Relaxed structures from a DFT study of an N vacancy near the interface of Si3N4 on the polar faces of GaN

They can include metastable forms and reference structures, such as a clean host or a free molecule. Learned potentials proposed many of the starting structures, and made any amorphous part.

A reaction's end (Ga75H22N145Si50, charge +2), relaxed in r2SCAN:
292
Lattice="11.4786 0 0 -0.4415 11.4701 0 -0.2932 -0.2245 23.9293" pbc="T T T"
H 7.212 10.305 0.042
N 10.177 1.214 0.458
N 0.034 6.602 0.55
N 9.189 4.384 0.692
N 1.7 0.42 0.828
N 7.004 1.95 0.789
N 3.855 2.703 0.849
N 0.774 3.546 0.847
N 6.137 4.969 0.771
N 3.063 5.765 0.848
N 2.175 8.844 0.836
N 10.549 9.62 0.785
N 4.318 11.085 0.815
N 8.31 7.342 0.928
N 5.271 8.068 0.897
N 7.426 10.394 1.023
Ga 8.745 2.484 1.269
Ga 9.243 10.954 1.328
Ga 0.418 1.659 1.377
Ga 5.708 3.157 1.423
Ga 10.957 4.852 1.433
Ga 4.752 6.254 1.422
Ga 1.791 7.015 1.37
Ga 10.138 7.828 1.357
Ga 0.85 10.173 1.391
Ga 6.549 0.269 1.483
Ga 3.375 0.894 1.476
Ga 2.595 4.08 1.473
Ga 7.854 5.551 1.467
Ga 3.922 9.322 1.507
Ga 7.006 8.601 1.566
N 0.361 1.734 3.341
N 8.799 2.499 3.274
N 10.97 4.824 3.344
N 1.694 7.082 3.348
N 10.109 7.84 3.311
N 9.224 10.931 3.299
N 6.538 0.195 3.42
N 3.475 0.945 3.415
N 5.66 3.255 3.374
N 2.574 3.999 3.409
N 7.878 5.544 3.38
N 4.815 6.312 3.384
N 3.912 9.359 3.419
N 0.818 10.12 3.36
N 7.005 8.606 3.465
Ga 1.683 0.444 3.995
Ga 10.094 1.231 3.991
Ga 7.017 1.996 3.973
Ga 3.904 2.733 4.031
Ga 0.806 3.505 3.999
Ga 9.212 4.264 3.986
Ga 6.105 5.028 4.02
Ga 3.026 5.804 3.987
Ga -0.05 6.596 4.017
Ga 8.354 7.329 4.018
Ga 2.122 8.855 4.019
Ga 10.534 9.64 3.974
Ga 7.462 10.419 4.01
Ga 5.233 8.077 4.058
Ga 4.345 11.152 4.061
N 7.006 1.993 5.936
N 9.211 4.28 5.933
N 3.019 5.809 5.947
N 10.525 9.648 5.931
N 1.684 0.459 5.964
N 10.091 1.227 5.951
N 3.899 2.748 5.981
N 0.805 3.515 5.952
N 6.114 5.038 5.959
N -0.071 6.584 5.962
N 8.34 7.344 5.955
N 5.226 8.096 5.989
N 2.126 8.874 5.966
N 7.455 10.414 5.959
N 4.34 11.161 6.004
Ga 6.562 0.211 6.585
Ga 3.442 0.97 6.61
Ga 0.374 1.739 6.612
Ga 8.765 2.5 6.578
Ga 5.672 3.253 6.583
Ga 2.57 4.031 6.59
Ga 10.973 4.792 6.588
Ga 7.882 5.557 6.564
Ga 4.782 6.303 6.593
Ga 1.706 7.086 6.588
Ga 10.097 7.88 6.595
Ga 7.003 8.624 6.57
Ga 3.891 9.367 6.598
Ga 0.803 10.149 6.606
Ga 9.217 10.915 6.601
N 8.757 2.513 8.528
N 5.662 3.256 8.538
N 10.979 4.798 8.543
N 7.872 5.577 8.504
N 4.782 6.299 8.541
N 1.704 7.094 8.533
N 10.094 7.913 8.546
N 6.992 8.634 8.514
N 3.884 9.358 8.541
N 6.549 0.205 8.55
N 3.437 0.977 8.579
N 0.379 1.745 8.588
N 2.565 4.035 8.552
N 0.805 10.153 8.579
N 9.215 10.924 8.564
Ga 9.192 4.312 9.13
Ga -0.073 6.609 9.124
Ga 8.324 7.363 9.123
Ga 5.233 8.089 9.127
Ga 4.323 11.14 9.119
Ga 1.677 0.449 9.235
Ga 10.078 1.246 9.182
Ga 6.995 1.998 9.155
Ga 3.892 2.777 9.173
Ga 0.822 3.531 9.232
Ga 6.122 5.038 9.153
Ga 3.009 5.815 9.186
Ga 2.122 8.866 9.2
Ga 7.447 10.401 9.162
Ga 10.534 9.683 9.267
N -0.095 6.648 11.045
N 8.323 7.394 11.046
N 10.06 1.275 11.124
N 6.992 1.988 11.119
N 9.172 4.355 11.062
N 6.123 5.014 11.112
N 3.002 5.82 11.136
N 5.241 8.067 11.068
N 7.435 10.407 11.133
N 4.28 11.101 11.079
N 1.689 0.436 11.25
N 3.886 2.778 11.155
N 0.816 3.551 11.24
N 2.128 8.846 11.16
N 10.541 9.753 11.306
Ga 6.496 0.182 11.627
Ga 3.469 0.972 11.609
Ga 10.933 4.885 11.647
Ga 8.762 2.58 11.704
Ga 5.674 3.243 11.734
Ga 7.854 5.645 11.73
Ga 4.787 6.283 11.713
Ga 10.067 7.914 11.736
Ga 6.987 8.612 11.703
Ga 3.915 9.288 11.709
Ga 0.335 1.742 11.845
Ga 1.643 7.053 11.765
Ga 9.133 11.027 11.834
Ga 2.586 4.083 11.909
Ga 0.9 10.104 11.984
H 3.823 1.18 13.437
H 0.223 1.534 13.387
N 6.141 0.091 13.468
N 8.887 2.956 13.575
N 10.738 5.21 13.582
N 5.004 6.155 13.631
N 9.96 7.843 13.643
N 6.954 8.353 13.617
N 8.038 5.808 13.662
N 1.352 7.104 13.683
N 4.022 8.716 13.692
N 5.53 3.103 13.802
N 2.965 4.299 13.784
N 9.043 0.05 13.858
N 1.527 9.801 13.936
H -0.06 4.55 13.988
H 6.511 3.215 14.082
Si 9.098 4.588 14.097
H 4.176 9.64 14.12
Si -0.259 6.841 14.249
Si 8.361 7.457 14.177
Si 5.455 7.686 14.209
Si 5.154 1.264 14.262
Si 4.58 4.661 14.32
H 0.443 2.684 14.422
Si 2.347 8.308 14.375
H 9.292 10.982 14.427
Si 6.978 11.212 14.518
Si 8.888 1.717 14.739
N 0.552 3.427 15.12
Si 2.164 3.933 15.234
Si 0.861 10.545 15.252
N 7.347 1.347 15.404
N 1.539 0.744 15.517
N 10.65 10.637 15.701
N 4.705 0.549 15.815
N 3.306 2.714 15.801
N 9.2 4.326 15.766
N 10.152 1.845 15.915
N 5.617 7.866 15.933
N 8.412 7.911 15.886
N -0.394 6.801 16.017
N 2.792 8.014 16.038
N 6.749 10.404 15.977
N 4.76 4.766 16.064
Si 10.632 3.477 16.161
Si -0.076 0.793 16.299
Si 3.041 1.138 16.253
H 9.057 5.117 16.38
N 1.984 5.252 16.417
Si 7.002 8.772 16.442
Si 6.46 0.549 16.673
Si 4.534 3.244 16.871
Si 9.771 7.594 16.89
N 1.257 9.948 16.915
Si 4.29 7.92 16.966
Si 3.497 5.305 17.199
Si 0.514 5.766 17.151
Si -0.394 10.188 17.318
Si 2.468 8.988 17.476
N 5.771 2.178 17.571
N -0.381 4.215 17.607
H 6.595 2.78 17.69
H 6.811 6.056 17.817
N 2.691 1.272 17.921
N -0.118 0.308 18.023
N 10.281 8.903 17.961
N 9.397 6.426 18.082
N 4.093 6.601 18.099
N 3.574 3.895 18.161
N 7.04 8.858 18.161
N 7.119 0.318 18.315
H 2.236 0.484 18.358
N 0.616 6.776 18.608
Si 7.923 5.987 18.779
H 8.714 2.094 18.861
Si 2.723 2.654 18.928
Si 7.439 10.385 18.937
Si 10.074 3.869 19.035
N 9.681 2.195 19.15
Si 5.958 1.218 19.271
N 8.35 4.413 19.318
Si 10.406 0.673 19.449
Si 10.562 6.489 19.366
N 2.221 8.755 19.478
H 3.239 8.617 19.636
N 9.041 10.647 19.566
Si 6.514 8.146 19.694
Si 10.135 9.259 19.67
Si 4.295 6.223 19.822
N 5.023 -0.13 19.963
N 1.347 2.969 19.956
Si 1.565 7.148 20.041
N 3.882 2.231 20.103
N 10.951 4.952 20.06
N 5.442 4.885 20.163
N 7.493 6.868 20.227
N 4.881 7.944 20.225
N 6.42 2.495 20.349
N 2.583 5.79 20.283
N 9.917 7.734 20.337
N 6.681 9.754 20.359
N 2.184 0.282 20.536
Si 7.135 4.056 20.461
Si 1.125 4.574 20.625
N 0.022 9.837 20.605
Si 1.739 10.049 20.704
Si 3.818 0.692 20.827
Si 4.904 3.355 20.764
Si 4.868 9.745 20.881
Si 1.163 1.563 21.077
H -0.347 10.684 21.077
N 11.035 0.889 21.163
Si 8.704 7.338 21.483
N 0.708 7.316 21.612
H 0.178 8.186 21.564
N 3.192 9.868 21.723
Si 7.321 10.075 21.962
N 8.395 0.266 22.17
N 7.369 4.293 22.184
N 0.774 4.785 22.322
N 8.238 8.711 22.338
N 4.522 3.625 22.409
N 9.55 5.983 22.359
N 4.13 0.927 22.486
Si 9.835 1.23 22.538
N 1.706 2.279 22.545
N 10.136 3.001 22.525
N 5.58 10.141 22.456
H 7.615 0.776 22.606
H 5.499 6.103 22.56
Si -0.171 6.184 22.684
Si 8.978 4.36 22.856
Si 5.79 4.711 22.964
Si 4.097 10.828 23.019
Si 3.45 2.389 23.067
Si 0.395 3.315 23.063
H 1.944 8.614 23.745
H 10.183 9.38 23.694
H 7.963 7.273 23.848
H 5.012 7.894 23.807

A reaction's end (Ga75H22N145Si50, charge +2), relaxed in r2SCAN:
292
Lattice="11.4786 0 0 -0.4415 11.4701 0 -0.2932 -0.2245 23.9293" pbc="T T T"
H 7.217 10.293 0.031
N 10.174 1.219 0.458
N 0.036 6.598 0.563
N 9.191 4.388 0.694
N 1.696 0.418 0.831
N 7.002 1.948 0.789
N 3.858 2.699 0.84
N 0.776 3.546 0.84
N 6.134 4.966 0.774
N 3.061 5.762 0.85
N 2.17 8.84 0.841
N 10.546 9.618 0.787
N 4.311 11.075 0.793
N 8.309 7.34 0.923
N 5.268 8.064 0.899
N 7.422 10.389 1.014
Ga 8.742 2.483 1.27
Ga 9.239 10.953 1.325
Ga 0.417 1.66 1.375
Ga 5.706 3.153 1.424
Ga 10.958 4.846 1.439
Ga 4.749 6.25 1.425
Ga 1.793 7.013 1.382
Ga 10.136 7.828 1.362
Ga 0.846 10.171 1.392
Ga 6.54 0.262 1.468
Ga 3.376 0.887 1.466
Ga 2.597 4.073 1.471
Ga 7.851 5.549 1.469
Ga 3.919 9.32 1.505
Ga 7.002 8.598 1.565
N 0.358 1.731 3.342
N 8.795 2.496 3.275
N 10.967 4.819 3.349
N 10.104 7.835 3.316
N 9.219 10.927 3.299
N 6.532 0.188 3.411
N 3.472 0.939 3.41
N 5.656 3.25 3.375
N 2.571 3.994 3.409
N 7.874 5.541 3.383
N 4.81 6.307 3.387
N 1.691 7.077 3.357
N 3.907 9.354 3.419
N 0.813 10.114 3.363
N 7.001 8.601 3.466
Ga 1.68 0.439 3.994
Ga 10.091 1.226 3.992
Ga 7.012 1.988 3.97
Ga 3.9 2.726 4.031
Ga 0.804 3.499 4.004
Ga 9.208 4.26 3.989
Ga 6.1 5.024 4.023
Ga 3.022 5.798 3.993
Ga -0.054 6.592 4.023
Ga 8.349 7.326 4.023
Ga 2.118 8.852 4.024
Ga 10.529 9.636 3.978
Ga 7.456 10.415 4.01
Ga 5.227 8.073 4.06
Ga 4.341 11.147 4.06
N 7 1.984 5.935
N 9.206 4.274 5.937
N 10.52 9.64 5.937
N 1.678 0.451 5.966
N 10.086 1.22 5.954
N 3.892 2.74 5.983
N 0.8 3.508 5.958
N 6.106 5.033 5.963
N 3.012 5.803 5.954
N -0.076 6.579 5.969
N 8.334 7.339 5.962
N 5.218 8.091 5.992
N 2.119 8.868 5.972
N 7.448 10.407 5.96
N 4.333 11.153 6.005
Ga 6.554 0.203 6.588
Ga 3.435 0.961 6.613
Ga 0.369 1.73 6.616
Ga 8.758 2.492 6.578
Ga 5.666 3.245 6.583
Ga 2.565 4.024 6.596
Ga 10.969 4.787 6.594
Ga 7.875 5.551 6.566
Ga 4.774 6.298 6.601
Ga 1.7 7.081 6.598
Ga 10.091 7.873 6.604
Ga 6.994 8.618 6.575
Ga 3.883 9.36 6.606
Ga 0.798 10.142 6.614
Ga 9.21 10.908 6.604
N 8.75 2.503 8.529
N 5.654 3.247 8.537
N 7.864 5.569 8.507
N 1.697 7.09 8.544
N 6.977 8.624 8.521
N 6.537 0.194 8.554
N 3.427 0.966 8.583
N 0.374 1.733 8.594
N 2.559 4.027 8.56
N 10.974 4.793 8.552
N 4.771 6.295 8.551
N 10.088 7.904 8.558
N 3.871 9.349 8.55
N 0.799 10.143 8.591
N 9.206 10.914 8.567
Ga 9.185 4.304 9.129
Ga -0.074 6.604 9.143
Ga 8.313 7.356 9.126
Ga 5.218 8.085 9.144
Ga 4.31 11.13 9.13
Ga 1.672 0.438 9.25
Ga 10.07 1.236 9.184
Ga 6.985 1.988 9.155
Ga 3.885 2.764 9.175
Ga 0.815 3.52 9.235
Ga 6.112 5.029 9.152
Ga 2.999 5.809 9.197
Ga 2.113 8.858 9.224
Ga 7.438 10.391 9.165
Ga 10.527 9.677 9.276
N 8.308 7.386 11.049
N 10.05 1.263 11.126
N 6.981 1.974 11.118
N 9.165 4.346 11.06
N 6.112 5.003 11.111
N 2.99 5.812 11.149
N -0.089 6.644 11.07
N 5.216 8.063 11.092
N 7.424 10.392 11.134
N 4.263 11.085 11.089
N 3.879 2.763 11.154
N 0.806 3.536 11.242
N 2.114 8.836 11.194
N 1.683 0.421 11.271
N 10.532 9.747 11.317
Ga 6.483 0.166 11.624
Ga 3.465 0.962 11.64
Ga 10.927 4.874 11.644
Ga 8.75 2.569 11.697
Ga 5.665 3.231 11.735
Ga 7.842 5.633 11.721
Ga 4.777 6.271 11.72
Ga 10.052 7.907 11.734
Ga 6.968 8.601 11.713
Ga 0.325 1.727 11.848
Ga 1.649 7.046 11.818
Ga 3.894 9.28 11.755
Ga 9.118 11.017 11.839
Ga 2.58 4.065 11.901
Ga 0.886 10.09 12.019
H 3.844 1.167 13.444
H 0.208 1.515 13.392
N 6.124 0.042 13.46
N 8.861 2.946 13.569
N 10.729 5.198 13.581
N 8.024 5.795 13.65
N 4.99 6.134 13.631
N 9.941 7.834 13.641
N 6.925 8.337 13.626
N 9.021 0.034 13.848
N 5.534 3.09 13.8
N 2.963 4.257 13.771
N 1.366 7.083 13.755
N 3.982 8.689 13.783
H -0.067 4.541 13.982
N 1.482 9.76 13.999
H 6.514 3.218 14.074
Si 9.081 4.577 14.087
Si -0.275 6.835 14.237
Si 8.336 7.441 14.168
Si 5.432 7.654 14.241
H 4.166 9.617 14.193
Si 5.188 1.245 14.278
Si 4.572 4.637 14.315
H 0.413 2.664 14.39
H 9.287 10.992 14.432
Si 2.323 8.306 14.502
Si 6.963 11.164 14.508
Si 8.852 1.694 14.719
N 0.541 3.383 15.112
Si 2.164 3.879 15.214
Si 0.788 10.46 15.324
N 7.3 1.322 15.373
N 1.542 0.652 15.579
N 10.553 10.677 15.674
N 4.708 0.514 15.819
N 3.3 2.675 15.799
N 9.183 4.325 15.758
N 10.117 1.837 15.892
N 8.374 7.874 15.878
N -0.416 6.796 15.998
N 5.568 7.833 15.95
N 6.741 10.377 15.977
Si 10.602 3.452 16.137
N 4.748 4.751 16.057
Si -0.089 0.809 16.281
Si 3.052 1.094 16.264
N 2.712 8.019 16.263
H 9.045 5.118 16.368
N 1.986 5.212 16.369
Si 6.963 8.741 16.451
Si 6.44 0.521 16.669
Si 4.518 3.237 16.87
Si 9.729 7.589 16.876
Si 4.267 7.982 17.035
N 1.02 9.751 16.95
Si 0.5 5.692 17.053
Si 3.493 5.318 17.183
Si -0.584 10.215 17.303
N 5.76 2.176 17.561
N -0.372 4.196 17.57
H 6.596 2.764 17.66
Si 1.658 8.402 17.69
H 6.882 6.045 17.836
H 4.421 9.214 17.829
N 2.701 1.26 17.927
N -0.173 0.338 18.007
N 10.138 8.918 17.98
N 9.458 6.416 18.078
N 4.042 6.622 18.111
N 3.56 3.905 18.152
N 7.072 8.84 18.164
N 7.104 0.308 18.297
H 2.29 0.46 18.387
N 0.748 6.911 18.402
Si 7.989 6.002 18.809
Si 2.737 2.649 18.927
Si 7.433 10.385 18.924
Si 10.131 3.925 19.035
N 9.72 2.257 19.17
Si 5.95 1.223 19.258
H 8.715 2.227 19.307
Si 10.665 6.598 19.298
N 8.425 4.451 19.384
N 2.069 8.748 19.415
Si 10.399 0.707 19.455
N 9.024 10.69 19.581
Si 6.544 8.146 19.707
Si 10.117 9.31 19.714
Si 4.327 6.257 19.817
N 5.029 -0.134 19.947
N -0.368 5.078 19.944
N 1.377 2.991 19.965
N 3.925 2.225 20.078
N 5.465 4.895 20.151
N 7.554 6.887 20.234
Si 1.697 7.243 20.201
N 6.459 2.51 20.325
N 2.61 5.809 20.326
N 9.991 7.751 20.336
N 4.929 7.909 20.252
N 6.683 9.758 20.346
N 2.185 0.298 20.499
Si 7.154 4.084 20.468
Si 1.197 4.611 20.625
Si 1.735 10.048 20.6
Si 4.933 3.357 20.749
N -0.002 9.88 20.652
Si 3.823 0.68 20.807
Si 4.826 9.697 20.838
Si 1.171 1.57 21.072
H -0.349 10.723 21.138
N 11.036 0.913 21.171
Si 8.756 7.35 21.476
H 0.235 8.239 21.629
N 0.754 7.358 21.688
N 3.17 9.856 21.67
Si 7.309 10.078 21.946
N 8.387 0.275 22.171
N 7.375 4.309 22.192
N 0.779 4.791 22.309
N 9.582 5.983 22.343
N 8.277 8.734 22.309
N 4.538 3.614 22.396
N 5.56 10.107 22.429
N 4.123 0.913 22.471
Si 9.833 1.236 22.54
N 1.715 2.282 22.541
N 10.138 3.014 22.519
H 7.61 0.784 22.615
H 5.488 6.098 22.561
Si -0.153 6.187 22.704
Si 8.986 4.368 22.859
Si 5.791 4.71 22.966
Si 4.083 10.803 22.986
Si 3.46 2.379 23.056
Si 0.402 3.319 23.054
H 1.935 8.611 23.749
H 10.177 9.378 23.696
H 7.961 7.266 23.842
H 5.009 7.893 23.809

A reaction's end (Ga75H22N145Si50, charge +2), relaxed in r2SCAN:
292
Lattice="11.4786 0 0 -0.4415 11.4701 0 -0.2932 -0.2245 23.9293" pbc="T T T"
H 7.199 10.317 0.045
N 10.169 1.223 0.462
N 0.028 6.606 0.562
N 9.178 4.392 0.7
N 1.696 0.426 0.835
N 6.999 1.958 0.793
N 6.125 4.976 0.765
N 2.171 8.85 0.841
N 10.545 9.626 0.785
N 4.317 11.099 0.831
N 3.85 2.711 0.851
N 0.765 3.553 0.854
N 3.056 5.771 0.854
N 8.303 7.349 0.929
N 5.264 8.077 0.901
N 7.419 10.402 1.026
Ga 8.739 2.492 1.272
Ga 9.238 10.96 1.323
Ga 0.411 1.665 1.377
Ga 5.703 3.165 1.422
Ga 10.947 4.859 1.437
Ga 4.745 6.262 1.421
Ga 1.785 7.022 1.372
Ga 10.132 7.834 1.355
Ga 0.845 10.178 1.391
Ga 6.544 0.279 1.489
Ga 3.371 0.902 1.48
Ga 2.587 4.086 1.473
Ga 7.843 5.558 1.464
Ga 3.917 9.331 1.51
Ga 6.999 8.609 1.565
N 0.357 1.738 3.343
N 8.795 2.504 3.277
N 10.964 4.828 3.349
N 10.105 7.844 3.312
N 9.221 10.936 3.297
N 6.536 0.201 3.426
N 3.471 0.951 3.42
N 5.657 3.26 3.374
N 2.57 4.003 3.411
N 7.872 5.548 3.379
N 4.812 6.316 3.385
N 1.69 7.087 3.352
N 3.909 9.364 3.423
N 0.815 10.124 3.362
N 7.002 8.612 3.466
Ga 1.679 0.448 3.993
Ga 10.09 1.234 3.991
Ga 7.015 2.002 3.973
Ga 3.902 2.739 4.03
Ga 0.802 3.509 3.997
Ga 9.207 4.269 3.985
Ga 6.102 5.033 4.018
Ga 3.022 5.808 3.983
Ga -0.055 6.601 4.016
Ga 8.35 7.332 4.014
Ga 2.118 8.859 4.018
Ga 10.529 9.645 3.971
Ga 7.461 10.424 4.008
Ga 5.23 8.082 4.056
Ga 4.343 11.158 4.061
N 7.006 1.997 5.938
N 9.208 4.282 5.934
N 3.018 5.81 5.945
N 10.522 9.65 5.929
N 1.682 0.462 5.963
N 10.089 1.229 5.953
N 3.9 2.751 5.981
N 0.803 3.517 5.951
N 6.114 5.039 5.958
N -0.074 6.585 5.963
N 8.339 7.344 5.953
N 5.227 8.098 5.989
N 2.124 8.877 5.967
N 7.456 10.417 5.957
N 4.34 11.164 6.005
Ga 6.565 0.214 6.581
Ga 3.441 0.973 6.604
Ga 0.372 1.741 6.609
Ga 8.764 2.502 6.579
Ga 5.673 3.256 6.584
Ga 2.568 4.031 6.586
Ga 10.97 4.791 6.584
Ga 7.88 5.559 6.564
Ga 4.782 6.302 6.585
Ga 1.704 7.086 6.582
Ga 10.093 7.882 6.59
Ga 7.006 8.627 6.563
Ga 3.891 9.369 6.593
Ga 0.8 10.152 6.599
Ga 9.216 10.918 6.601
N 6.556 0.206 8.547
N 8.759 2.512 8.531
N 5.665 3.256 8.54
N 2.566 4.032 8.549
N 10.976 4.793 8.54
N 7.873 5.576 8.507
N 4.786 6.294 8.531
N 1.702 7.09 8.529
N 10.091 7.914 8.542
N 7 8.635 8.507
N 3.888 9.358 8.538
N 3.438 0.979 8.574
N 0.379 1.746 8.587
N 0.802 10.155 8.573
N 9.215 10.925 8.565
Ga 9.192 4.31 9.135
Ga -0.081 6.604 9.109
Ga 8.324 7.361 9.127
Ga 5.244 8.082 9.104
Ga 4.33 11.146 9.104
Ga 1.678 0.451 9.224
Ga 10.079 1.245 9.183
Ga 6.998 1.998 9.158
Ga 3.894 2.778 9.169
Ga 0.822 3.531 9.23
Ga 6.125 5.037 9.156
Ga 3.016 5.811 9.171
Ga 2.119 8.866 9.178
Ga 7.449 10.4 9.163
Ga 10.533 9.681 9.261
N -0.111 6.638 11.028
N 5.261 8.055 11.038
N 10.066 1.27 11.128
N 6.997 1.987 11.123
N 9.172 4.35 11.069
N 6.127 5.013 11.121
N 3.013 5.815 11.121
N 8.324 7.388 11.052
N 2.125 8.843 11.143
N 7.438 10.403 11.138
N 4.293 11.109 11.064
N 1.695 0.437 11.239
N 3.892 2.777 11.153
N 0.821 3.551 11.24
N 10.542 9.748 11.303
Ga 6.504 0.182 11.634
Ga 3.475 0.971 11.599
Ga 3.934 9.288 11.632
Ga 8.768 2.574 11.712
Ga 5.679 3.241 11.739
Ga 10.932 4.878 11.651
Ga 7.858 5.64 11.746
Ga 4.793 6.288 11.712
Ga 1.633 7.034 11.701
Ga 10.064 7.91 11.738
Ga 6.99 8.606 11.71
Ga 0.341 1.741 11.845
Ga 9.136 11.023 11.835
Ga 2.594 4.081 11.903
Ga 0.897 10.112 11.961
H 3.832 1.176 13.435
H 0.247 1.519 13.387
N 6.154 0.097 13.479
N 8.91 2.94 13.585
N 10.743 5.201 13.59
N 4.997 6.177 13.64
N 1.341 7.068 13.623
N 9.958 7.837 13.646
N 6.958 8.349 13.632
N 4.045 8.737 13.577
N 8.045 5.795 13.685
N 5.541 3.107 13.81
N 2.983 4.301 13.775
N 9.059 0.033 13.871
N 1.535 9.792 13.921
H -0.052 4.541 13.991
H 4.169 9.671 13.993
H 6.524 3.211 14.088
Si 9.11 4.572 14.114
Si -0.263 6.835 14.249
Si 8.362 7.452 14.199
Si 5.446 7.712 14.218
Si 2.354 8.285 14.191
Si 5.155 1.264 14.268
Si 4.592 4.672 14.322
H 0.476 2.659 14.429
H 9.297 10.947 14.426
Si 6.988 11.216 14.537
Si 8.917 1.703 14.755
N 0.577 3.411 15.119
Si 2.181 3.94 15.222
Si 0.924 10.49 15.3
N 7.374 1.348 15.42
N 1.573 0.694 15.541
N 4.713 0.54 15.823
N 3.32 2.716 15.796
N 9.229 4.293 15.779
N 2.884 8.124 15.835
H 3.085 9.14 15.838
N 10.726 10.559 15.762
N 10.199 1.806 15.916
N 8.412 7.916 15.909
N -0.381 6.817 16.02
N 5.569 7.92 15.96
N 6.763 10.412 15.996
N 4.763 4.78 16.069
Si 10.667 3.447 16.172
Si -0.047 0.738 16.322
Si 3.059 1.142 16.263
H 9.088 5.079 16.402
N 1.999 5.292 16.382
Si 6.994 8.777 16.468
Si 6.476 0.562 16.694
Si 4.546 3.255 16.867
Si 9.786 7.613 16.913
Si 4.201 7.926 16.974
N 1.369 9.893 17.019
Si 3.49 5.3 17.2
Si 0.529 5.775 17.159
Si -0.31 10.155 17.391
N 5.772 2.191 17.563
N -0.349 4.209 17.607
H 6.594 2.788 17.715
H 6.832 6.067 17.82
N 2.682 1.282 17.923
N 10.32 8.899 18.023
Si 2.508 9.136 17.989
N -0.073 0.291 18.057
N 9.42 6.425 18.087
N 4.018 6.629 18.092
N 3.573 3.898 18.157
N 7.029 8.862 18.18
N 7.078 0.321 18.342
H 2.176 0.518 18.347
N 0.654 6.759 18.616
Si 7.943 5.994 18.786
H 8.699 2.112 18.947
Si 2.741 2.653 18.936
Si 10.088 3.876 19.033
Si 7.419 10.394 18.96
N 9.697 2.198 19.111
Si 5.891 1.223 19.292
N 8.361 4.416 19.321
Si 10.592 6.498 19.372
Si 10.407 0.676 19.456
N 2.059 8.825 19.603
N 9.029 10.661 19.572
Si 6.517 8.145 19.72
Si 10.134 9.277 19.743
Si 4.272 6.257 19.845
N 4.979 -0.181 19.964
N 3.955 2.182 20.05
N 1.399 2.986 19.985
N 5.427 4.893 20.148
N 10.966 4.952 20.062
Si 1.585 7.207 20.075
N 7.507 6.866 20.233
N 4.888 7.927 20.245
N 2.584 5.818 20.315
N 6.431 2.501 20.353
N 9.928 7.726 20.352
N 6.667 9.752 20.373
Si 7.136 4.066 20.459
N 2.157 0.284 20.556
Si 1.146 4.602 20.634
Si 3.797 0.661 20.837
Si 4.911 3.356 20.758
N -0.061 9.866 20.796
Si 1.677 10.05 20.811
Si 4.803 9.689 20.892
Si 1.154 1.577 21.092
N 11.014 0.935 21.167
H -0.436 10.714 21.243
Si 8.709 7.336 21.493
N 0.707 7.322 21.644
H 0.173 8.193 21.608
N 3.154 9.872 21.8
Si 7.297 10.072 21.969
N 8.38 0.267 22.181
N 7.358 4.307 22.185
N 0.775 4.79 22.331
N 8.231 8.712 22.341
N 4.504 3.629 22.396
N 9.548 5.984 22.371
N 4.127 0.935 22.488
Si 9.816 1.246 22.542
N 10.12 3.015 22.538
N 5.556 10.123 22.461
H 7.6 0.779 22.616
N 1.696 2.282 22.562
H 5.474 6.109 22.554
Si -0.171 6.189 22.694
Si 8.967 4.37 22.863
Si 5.774 4.719 22.957
Si 4.087 10.83 23.034
Si 3.442 2.392 23.07
Si 0.385 3.324 23.07
H 1.946 8.622 23.75
H 10.184 9.385 23.693
H 7.955 7.286 23.849
H 5.005 7.908 23.811
